Relaxed structures: Li2IrBr6

In Li2IrBr6, a fraction x of the Br atoms was replaced by I. Every composition used one cell of 9 atoms with 6 of these sites, and the atoms and the lattice relaxed.

Li2IrBr6 (P-31m), spin-polarized, relaxed in rVV10 (our DFT code):
{"group": "P-31m", "cell": {"a": 6.563, "c": 6.008}, "sites": [["Br", "6k", 0, 0.315, 0.2432], ["Ir", "1a", 0, 0, 0], ["Li", "2c", "1/3", "2/3", 0]]}

Li2IrBr6 (P-31m), spin-polarized, relaxed in SCAN+rVV10 (VASP):
{"group": "P-31m", "cell": {"a": 6.489, "c": 6.055}, "sites": [["Br", "6k", 0, 0.3114, 0.2364], ["Ir", "1a", 0, 0, 0], ["Li", "2c", "1/3", "2/3", 0]]}

Li2IrBr6 (P-31m), spin-polarized, relaxed in HSE06+D3(BJ) (our DFT code):
{"group": "P-31m", "cell": {"a": 6.44, "c": 6.012}, "sites": [["Br", "6k", 0, 0.3129, 0.2364], ["Ir", "1a", 0, 0, 0], ["Li", "2c", "1/3", "2/3", 0]]}

Li2IrBr6 (P-31m), spin-polarized, relaxed in vdW-DF2 (SIESTA):
{"group": "P-31m", "cell": {"a": 6.758, "c": 6.153}, "sites": [["Br", "6k", 0, 0.3144, 0.2427], ["Ir", "1a", 0, 0, 0], ["Li", "2c", "1/3", "2/3", 0]]}

Li2IrI2Br4 (C2/m), relaxed in rVV10 (our DFT code):
{"group": "C2/m", "cell": {"a": 6.713, "b": 11.834, "c": 6.171, "beta": 90.14}, "sites": [["Br", "8j", 0.1574, 0.1535, 0.2363], ["I", "4i", 0.174, 0.5, 0.2519], ["Ir", "2a", 0, 0, 0], ["Li", "4g", 0, 0.3123, 0]]}

Li2IrI2Br4 (C2/m), relaxed in HSE06+D3(BJ) (our DFT code):
{"group": "C2/m", "cell": {"a": 6.462, "b": 11.728, "c": 5.974, "beta": 92.61}, "sites": [["Br", "8j", 0.1626, 0.1521, 0.2415], ["I", "4i", 0.1727, 0.5, 0.2365], ["Ir", "2a", 0, 0, 0], ["Li", "4g", 0, 0.307, 0]]}

Li2IrI3Br3 (P1), relaxed in rVV10 (our DFT code):
9
Lattice="6.8841 -0.0516 -0.1364 -3.4864 5.9369 0.135 -0.1257 0.0711 6.2671" pbc="T T T"
Ir 6.863 -0.051 -0.102
Br -1.07 1.838 1.465
I 2.268 3.978 1.575
I -1.313 5.93 1.736
Br 4.602 0.019 4.688
I 0.957 1.961 4.711
Br 4.286 4.141 4.812
Li 3.561 1.958 6.11
Li -0.308 4.071 6.199

Li2IrI3Br3 (P1), relaxed in HSE06+D3(BJ) (our DFT code):
9
Lattice="6.7812 -0.1431 -0.1268 -3.5176 5.7905 -0.0611 -0.1212 -0.133 6.0532" pbc="T T T"
Ir 6.753 -0.143 -0.109
I 2.141 3.8 1.297
Br -1.061 1.804 1.397
I 2.106 -0.021 1.568
Br 1.046 5.527 4.436
Br 4.156 3.722 4.475
I 0.972 1.696 4.587
Li 3.539 1.612 5.885
Li -0.423 3.784 5.851

Li2IrI3Br3 (P1), relaxed in vdW-DF2 (SIESTA):
9
Lattice="7.0749 -0.0307 -0.1291 -3.5636 6.1132 0.1346 -0.1182 0.0744 6.4886" pbc="T T T"
Ir 3.486 6.082 0.043
Br -1.103 1.892 1.495
I 2.352 4.125 1.649
I -1.326 6.117 1.781
I 0.985 2.02 4.873
Br 4.438 4.291 5.01
Br 1.177 6.142 5.024
Li 3.674 2.045 6.309
Li -0.28 4.185 6.421

Li2IrI5Br (Cm), relaxed in rVV10 (our DFT code):
{"group": "Cm", "cell": {"a": 7.111, "b": 12.066, "c": 6.412, "beta": 91.99}, "sites": [["Br", "2a", 0.3122, 0, 0.2291], ["I", "2a", 0.184, 0.5, 0.7504], ["I", "4b", 0.1537, 0.1604, 0.7539], ["I", "4b", 0.3546, 0.3409, 0.2415], ["Ir", "2a", 0.0039, 0, 0.9943], ["Li", "4b", 0.4917, 0.1511, 0.0177]]}

Li2IrI5Br (Cm), relaxed in HSE06+D3(BJ) (our DFT code):
{"group": "Cm", "cell": {"a": 6.981, "b": 11.651, "c": 6.171, "beta": 95.1}, "sites": [["Br", "2a", 0.1807, 0.5, 0.7646], ["I", "2a", 0.3244, 0, 0.2552], ["I", "4b", 0.1358, 0.1612, 0.7601], ["I", "4b", 0.3579, 0.3375, 0.2428], ["Ir", "2a", 0.4957, 0.5, 0.0036], ["Li", "4b", 0.006, 0.3516, 0.9855]]}

Li2IrI6 (P-31m), relaxed in rVV10 (our DFT code):
{"group": "P-31m", "cell": {"a": 7.131, "c": 6.449}, "sites": [["I", "6k", 0, 0.3141, 0.2436], ["Ir", "1a", 0, 0, 0], ["Li", "2c", "1/3", "2/3", 0]]}

Li2IrI6 (P-31m), relaxed in SCAN+rVV10 (VASP):
{"group": "P-31m", "cell": {"a": 7.071, "c": 6.461}, "sites": [["I", "6k", 0, 0.3088, 0.2368], ["Ir", "1a", 0, 0, 0], ["Li", "2c", "1/3", "2/3", 0]]}

Li2IrI6 (P-31m), relaxed in HSE06+D3(BJ) (our DFT code):
{"group": "P-31m", "cell": {"a": 6.935, "c": 6.159}, "sites": [["I", "6k", 0, 0.315, 0.2452], ["Ir", "1a", 0, 0, 0], ["Li", "2c", "1/3", "2/3", 0]]}

Li2IrI6 (P-31m), relaxed in vdW-DF2 (SIESTA):
{"group": "P-31m", "cell": {"a": 7.345, "c": 6.688}, "sites": [["I", "6k", 0, 0.3139, 0.2419], ["Ir", "1a", 0, 0, 0], ["Li", "2c", "1/3", "2/3", 0]]}
